Relaxed crystal structures

Nb4CoGe (P4/mcc), relaxed in PBEsol:
{"group": "P4/mcc", "cell": {"a": 6.175, "c": 5.022}, "sites": [["Nb", "8m", 0.1465, 0.331, 0], ["Co", "2a", 0, 0, 0.25], ["Ge", "2c", 0.5, 0.5, 0.25]]}
